Relaxed surfaces of In4MnN4O (Cmc21)

Miller indices refer to the conventional cell with roughly a = 3.5 Å, b = 30.4 Å, c = 5.7 Å. A slab's termination, or an adsorbate's site, needn't be the most stable one. Unless it was free, the lattice is the bulk crystal's, which may come from another functional.

A (010) slab (16 In, 4 Mn, 16 N and 4 O atoms), relaxed in r2SCAN+rVV10 with the first 16 atoms held:
40
Lattice="6.6558 0 0 2.9567 5.9805 0 0 0 27.4883" pbc="T T F"
N 0.583 0.363 11.313
In 2.415 1.504 11.303
N 5.389 3.353 11.313
In 7.221 4.494 11.303
In 0.012 0.009 13.362
N 2.986 1.858 13.351
In 4.818 2.999 13.362
N 7.792 4.848 13.351
In 3.335 0.006 14.38
N 6.311 1.856 14.398
In 1.485 2.997 14.38
N 4.462 4.846 14.398
N 3.913 0.364 16.435
N 2.063 3.354 16.435
In 5.746 1.505 16.457
In 3.896 4.495 16.457
N 2.949 1.835 7.182
N 7.755 4.825 7.182
In 4.666 2.905 7.436
In 9.473 5.895 7.436
In 3.341 0.01 8.147
In 1.491 3 8.147
N 6.326 1.864 8.233
N 4.476 4.855 8.233
N 3.896 0.353 10.272
In 5.719 1.49 10.315
N 2.046 3.344 10.272
In 3.869 4.48 10.315
In 2.352 1.467 17.368
In 7.158 4.458 17.368
N 0.55 0.34 17.499
N 5.357 3.33 17.499
O 2.933 1.852 19.47
Mn 4.811 2.946 19.481
O 7.739 4.842 19.469
Mn 2.962 5.936 19.481
Mn 7.914 2.87 20.016
Mn 6.064 5.861 20.016
O 6.31 1.835 20.159
O 4.46 4.825 20.159
